Relaxed point defects in Sb2TeSnGa4 (I-4)

Each is one defect in a periodic cell, named by the atoms that it adds and removes. Nearby atoms may have rearranged, and its site needn't be the most stable one. Unless it was free, the lattice is the bulk crystal's, which may come from another functional.

Te in place of one Sb atom (Ga64Sb31Sn16Te17, charge +1), relaxed in r2SCAN+rVV10:
128
Lattice="0 -12.3198 -12.2118 -12.3198 0 -12.2118 12.3198 0 -12.2118" pbc="T T T"
Ga -1.671 -10.819 -32.069
Sb 3.089 -9.257 -30.505
Te -0.006 -6.153 -30.513
Ga -4.602 -10.737 -28.912
Ga 1.555 -10.722 -28.903
Ga -1.557 -7.752 -28.902
Sn 6.159 -9.244 -27.475
Sb 3.077 -6.164 -27.462
Sn -0.004 -9.241 -27.45
Ga -7.638 -10.81 -26.032
Ga -1.493 -10.802 -26.011
Ga 4.669 -10.79 -26.022
Ga -4.671 -7.688 -26.018
Ga 1.485 -7.684 -26.009
Ga -1.48 -4.639 -26.021
Sb -6.152 -12.318 -24.421
Sb 0.003 -12.316 -24.42
Te -3.076 -9.237 -24.414
Te 3.083 -9.238 -24.414
Te 9.238 -9.249 -24.431
Sb 0.001 -6.158 -24.417
Sb 6.156 -6.162 -24.422
Te 3.079 -3.08 -24.417
Ga -10.736 -10.911 -22.876
Ga -4.631 -10.841 -22.825
Ga 1.515 -10.832 -22.824
Ga 7.656 -10.831 -22.831
Ga -7.654 -7.654 -22.826
Ga -1.514 -7.641 -22.82
Ga 4.638 -7.636 -22.822
Ga -4.638 -4.679 -22.825
Ga 1.526 -4.684 -22.825
Ga -1.506 -1.503 -22.828
Sb -6.142 -9.242 -21.365
Sb -0.007 -9.245 -21.37
Sb 6.141 -9.245 -21.368
Sn -3.079 -6.16 -21.371
Sn 3.073 -6.167 -21.361
Sb 0.001 -3.097 -21.37
Sb 6.153 -3.086 -21.361
Sn 9.212 -6.143 -21.323
Sn 3.103 -0.019 -21.323
Ga -7.731 -10.754 -19.906
Ga -1.595 -10.765 -19.915
Ga 4.554 -10.773 -19.915
Ga -10.66 -7.66 -19.862
Ga -4.557 -7.71 -19.914
Ga 1.584 -7.723 -19.921
Ga 7.725 -7.729 -19.908
Ga -7.757 -4.602 -19.906
Ga -1.6 -4.609 -19.916
Ga 4.555 -4.611 -19.916
Ga -4.573 -1.564 -19.915
Ga 1.584 -1.577 -19.912
Te 0.005 -12.318 -18.318
Te 6.165 -12.316 -18.319
Sb -3.074 -9.237 -18.32
Sb 3.078 -9.237 -18.324
Sb 9.224 -9.217 -18.289
Te -6.155 -6.16 -18.317
Te 0.004 -6.157 -18.319
Te 6.157 -6.158 -18.309
Sb -3.078 -3.079 -18.322
Sb 3.082 -3.081 -18.309
Te 0.006 -0.005 -18.304
Te 6.167 0 -18.307
Ga -4.589 -10.714 -16.719
Ga 1.567 -10.722 -16.728
Ga 4.594 -7.763 -16.724
Ga -7.715 -7.742 -16.71
Ga -1.565 -7.746 -16.729
Ga -10.741 -4.553 -16.706
Ga -4.601 -4.553 -16.72
Ga 1.56 -4.566 -16.717
Ga 7.721 -4.556 -16.719
Ga -7.715 -1.596 -16.72
Ga -1.575 -1.605 -16.71
Ga 4.598 -1.595 -16.716
Sn -0.005 -9.24 -15.287
Sn 6.157 -9.233 -15.26
Sb -3.086 -6.161 -15.274
Sb 3.083 -6.162 -15.267
Sb 9.231 -6.152 -15.258
Sn -6.164 -3.082 -15.262
Sn 0.004 -3.08 -15.261
Sn 6.155 -3.081 -15.261
Sn 12.314 -3.077 -15.262
Sb 3.081 -0.006 -15.257
Sb 9.234 -0.008 -15.268
Sb -3.082 -0.008 -15.249
Ga -1.488 -10.792 -13.84
Ga -4.683 -7.673 -13.819
Ga 1.483 -7.694 -13.837
Ga -7.645 -4.634 -13.81
Ga -1.5 -4.632 -13.825
Ga 4.672 -4.64 -13.812
Ga -10.824 -1.527 -13.818
Ga -4.681 -1.536 -13.807
Ga 1.48 -1.523 -13.805
Ga 7.641 -1.527 -13.812
Te 3.085 -9.235 -12.219
Sb 0.016 -6.152 -12.236
Sb 6.163 -6.158 -12.214
Te -3.075 -3.083 -12.203
Te 3.082 -3.082 -12.209
Te 9.242 -3.081 -12.213
Sb 6.152 -0.004 -12.216
Sb 12.299 -0.005 -12.231
Ga -1.585 -7.566 -10.667
Ga -4.65 -4.675 -10.622
Ga 1.508 -4.659 -10.62
Ga -7.671 -1.484 -10.622
Ga -1.52 -1.473 -10.615
Ga 4.635 -1.477 -10.609
Te -0.004 -9.242 -9.177
Sn 3.095 -6.144 -9.196
Sb -0.006 -3.071 -9.161
Sb 6.153 -3.085 -9.166
Sn -3.079 0 -9.151
Sn 3.069 0.001 -9.159
Sn 9.222 -0.019 -9.196
Ga -1.591 -4.583 -7.698
Ga -4.568 -1.555 -7.71
Ga 1.594 -1.555 -7.706
Sb -3.084 -3.07 -6.102
Sb 3.08 -3.072 -6.105
Ga -1.555 -1.592 -4.514
Sb 3.078 -0.001 -3.061

Sb in place of one Te atom (Ga64Sb33Sn16Te15, charge -1), relaxed in r2SCAN+rVV10:
128
Lattice="0 -12.3198 -12.2118 -12.3198 0 -12.2118 12.3198 0 -12.2118" pbc="T T T"
Sn -3.059 -12.282 -33.559
Sb -0.018 -9.256 -33.572
Ga -1.528 -10.816 -32.061
Sb -3.065 -9.255 -30.543
Sb 3.068 -9.253 -30.518
Te 0.006 -6.174 -30.526
Ga 1.515 -10.79 -28.999
Ga -4.572 -10.723 -28.923
Ga -1.554 -7.786 -28.925
Sb 3.059 -12.301 -27.48
Sn 0.036 -9.268 -27.497
Sn -6.154 -9.245 -27.482
Sn 6.15 -9.241 -27.475
Sb -3.074 -6.169 -27.482
Sb 3.081 -6.176 -27.475
Sn 0.002 -3.084 -27.473
Ga -7.639 -10.793 -26.024
Ga -1.483 -10.793 -26.047
Ga 4.669 -10.811 -26.031
Ga -4.674 -7.686 -26.027
Ga 1.469 -7.695 -26.03
Ga -1.487 -4.642 -26.024
Sb 0.003 -12.318 -24.442
Sb 6.161 -12.313 -24.424
Te -9.24 -9.243 -24.422
Te -3.076 -9.243 -24.424
Te 3.087 -9.237 -24.428
Sb 0.008 -6.159 -24.425
Te -3.079 -3.082 -24.423
Sb 0.002 0.001 -24.409
Ga -10.795 -10.839 -22.804
Ga -4.643 -10.836 -22.83
Ga 1.516 -10.838 -22.836
Ga 7.687 -10.848 -22.822
Ga -7.676 -7.642 -22.826
Ga -1.522 -7.635 -22.83
Ga 4.641 -7.639 -22.82
Ga -4.644 -4.677 -22.826
Ga 1.506 -4.668 -22.822
Ga -1.527 -1.478 -22.804
Sn 3.08 -12.316 -21.373
Sb -6.168 -9.249 -21.371
Sb -0.006 -9.242 -21.377
Sb 6.165 -9.24 -21.374
Sn -9.244 -6.168 -21.364
Sn -3.08 -6.156 -21.367
Sn 3.075 -6.151 -21.37
Sn 9.235 -6.171 -21.369
Sb 0.012 -3.068 -21.364
Sb 6.143 -3.087 -21.373
Sn 3.054 -0.037 -21.348
Ga -7.783 -10.772 -19.926
Ga -1.602 -10.766 -19.921
Ga 4.57 -10.765 -19.917
Ga -10.725 -7.741 -19.925
Ga -4.57 -7.719 -19.928
Ga 1.587 -7.713 -19.922
Ga 7.76 -7.727 -19.903
Ga -7.752 -4.607 -19.926
Ga -1.598 -4.585 -19.926
Ga 4.55 -4.599 -19.9
Ga -4.54 -1.551 -19.929
Ga 1.525 -1.51 -19.858
Sb -3.081 -9.236 -18.317
Sb 3.084 -9.231 -18.322
Te -6.155 -6.16 -18.318
Te 6.163 -6.158 -18.318
Te 0.001 -6.147 -18.317
Sb -9.233 -3.081 -18.317
Sb -3.068 -3.066 -18.308
Sb 3.061 -3.064 -18.33
Te -6.145 0.001 -18.315
Sb 0.002 -0.005 -18.308
Te 6.146 -0.004 -18.314
Ga -1.516 -1.531 -16.787
Ga -4.603 -10.725 -16.719
Ga 1.567 -10.714 -16.717
Ga -7.726 -7.766 -16.737
Ga 4.601 -7.752 -16.713
Ga -1.562 -7.746 -16.72
Ga -10.754 -4.569 -16.718
Ga -4.589 -4.551 -16.735
Ga 7.721 -4.563 -16.712
Ga 1.552 -4.531 -16.709
Ga -7.714 -1.592 -16.72
Ga 4.569 -1.595 -16.712
Sn -0.008 -9.239 -15.261
Sb -3.086 -6.151 -15.262
Sb 3.067 -6.156 -15.271
Sn -6.153 -3.08 -15.263
Sn -0.046 -3.057 -15.281
Sn 6.147 -3.078 -15.27
Sb -9.241 -0.002 -15.261
Sb -3.065 -0.022 -15.271
Sb 9.234 -0.006 -15.262
Ga -1.486 -10.803 -13.805
Ga -4.676 -7.688 -13.817
Ga 1.484 -7.684 -13.81
Ga -7.647 -4.638 -13.821
Ga -1.473 -4.634 -13.815
Ga 4.67 -4.641 -13.816
Ga -10.839 -1.524 -13.804
Ga -4.671 -1.512 -13.818
Ga 1.479 -1.534 -13.834
Ga 7.635 -1.532 -13.81
Te -3.077 -9.234 -12.204
Sb -6.157 -6.158 -12.213
Sb -0.001 -6.161 -12.21
Sb 6.162 -6.16 -12.216
Te -9.231 -3.084 -12.206
Te -3.081 -3.081 -12.215
Te 3.08 -3.08 -12.211
Sb -6.157 -0.004 -12.213
Ga -1.502 -7.646 -10.603
Ga -4.64 -4.675 -10.609
Ga 1.524 -4.684 -10.616
Ga -7.685 -1.465 -10.607
Ga -1.512 -1.477 -10.622
Ga 4.645 -1.482 -10.617
Sb -0.002 -3.086 -9.163
Sb 6.165 -3.073 -9.158
Sn -3.087 -0.008 -9.16
Ga -1.593 -4.616 -7.706
Ga -4.578 -1.563 -7.708
Ga 1.598 -1.561 -7.712
Sb -3.079 -3.084 -6.11
Te 0.006 0.001 -6.105
Ga -1.562 -1.601 -4.508
